Relaxed crystal structures

Ba6Cd2As2S5 (R-3m), relaxed in r2SCAN+rVV10:
{"group": "R-3m", "cell": {"a": 4.52, "c": 78.388}, "sites": [["Ba", "6c", 0, 0, 0.0491], ["Ba", "6c", 0, 0, 0.4294], ["Ba", "6c", 0, 0, 0.1902], ["Cd", "6c", 0, 0, 0.3207], ["As", "6c", 0, 0, 0.3566], ["S", "6c", 0, 0, 0.2608], ["S", "6c", 0, 0, 0.1196], ["S", "3b", 0, 0, 0.5]]}

Sr6Cd2As2S5 (R-3m), relaxed in r2SCAN+rVV10:
{"group": "R-3m", "cell": {"a": 4.331, "c": 73.975}, "sites": [["Sr", "6c", 0, 0, 0.051], ["Sr", "6c", 0, 0, 0.4306], ["Sr", "6c", 0, 0, 0.1898], ["Cd", "6c", 0, 0, 0.3203], ["As", "6c", 0, 0, 0.3588], ["S", "6c", 0, 0, 0.2592], ["S", "6c", 0, 0, 0.1204], ["S", "3b", 0, 0, 0.5]]}

Ca6Cd2As2S5 (R-3m), relaxed in r2SCAN+rVV10:
{"group": "R-3m", "cell": {"a": 4.156, "c": 70.154}, "sites": [["Ca", "6c", 0, 0, 0.053], ["Ca", "6c", 0, 0, 0.4318], ["Ca", "6c", 0, 0, 0.1894], ["Cd", "6c", 0, 0, 0.3201], ["As", "6c", 0, 0, 0.3614], ["S", "6c", 0, 0, 0.2577], ["S", "6c", 0, 0, 0.1212], ["S", "3b", 0, 0, 0.5]]}

CdSc2SeS3 (R-3m), relaxed in r2SCAN+rVV10:
{"group": "R-3m", "cell": {"a": 7.672, "c": 18.808}, "sites": [["Cd", "6c", 0, 0, 0.1146], ["Sc", "3b", 0, 0, 0.5], ["Sc", "9e", 0.5, 0, 0], ["Se", "6c", 0, 0, 0.2535], ["S", "18h", 0.1824, 0.8176, 0.0788]]}

Ca7Cd2Se3S6 (P-3m1), relaxed in r2SCAN+rVV10:
{"group": "P-3m1", "cell": {"a": 4.033, "c": 29.532}, "sites": [["Se", "1a", 0, 0, 0], ["Cd", "2d", "1/3", "2/3", 0.0549], ["Se", "2d", "1/3", "2/3", 0.891], ["Ca", "2c", 0, 0, 0.1685], ["S", "2d", "1/3", "2/3", 0.2237], ["Ca", "2d", "1/3", "2/3", 0.721], ["S", "2c", 0, 0, 0.3342], ["Ca", "2d", "1/3", "2/3", 0.3895], ["S", "2d", "1/3", "2/3", 0.5553], ["Ca", "1b", 0, 0, 0.5]]}

Sr2Ca5Cd2Se3S6 (P-3m1), relaxed in r2SCAN+rVV10:
{"group": "P-3m1", "cell": {"a": 4.085, "c": 29.921}, "sites": [["Se", "1a", 0, 0, 0], ["Cd", "2d", "1/3", "2/3", 0.0537], ["Se", "2d", "1/3", "2/3", 0.8941], ["Sr", "2c", 0, 0, 0.17], ["S", "2d", "1/3", "2/3", 0.23], ["Ca", "2d", "1/3", "2/3", 0.7161], ["S", "2c", 0, 0, 0.3379], ["Ca", "2d", "1/3", "2/3", 0.3919], ["S", "2d", "1/3", "2/3", 0.554], ["Ca", "1b", 0, 0, 0.5]]}

Ca6Cd2As2S5 (R-3m), relaxed in r2SCAN+rVV10:
{"group": "R-3m", "cell": {"a": 4.156, "c": 140.303}, "sites": [["Ca", "3a", 0, 0, 0], ["As", "6c", 0, 0, 0.3457], ["Cd", "6c", 0, 0, 0.3135], ["Cd", "6c", 0, 0, 0.3664], ["As", "6c", 0, 0, 0.2929], ["Ca", "6c", 0, 0, 0.053], ["S", "6c", 0, 0, 0.3976], ["Ca", "6c", 0, 0, 0.2577], ["S", "6c", 0, 0, 0.087], ["Ca", "6c", 0, 0, 0.4317], ["S", "6c", 0, 0, 0.2235], ["Ca", "6c", 0, 0, 0.1212], ["S", "6c", 0, 0, 0.4659], ["Ca", "6c", 0, 0, 0.1894], ["S", "6c", 0, 0, 0.1553], ["Ca", "3b", 0, 0, 0.5]]}
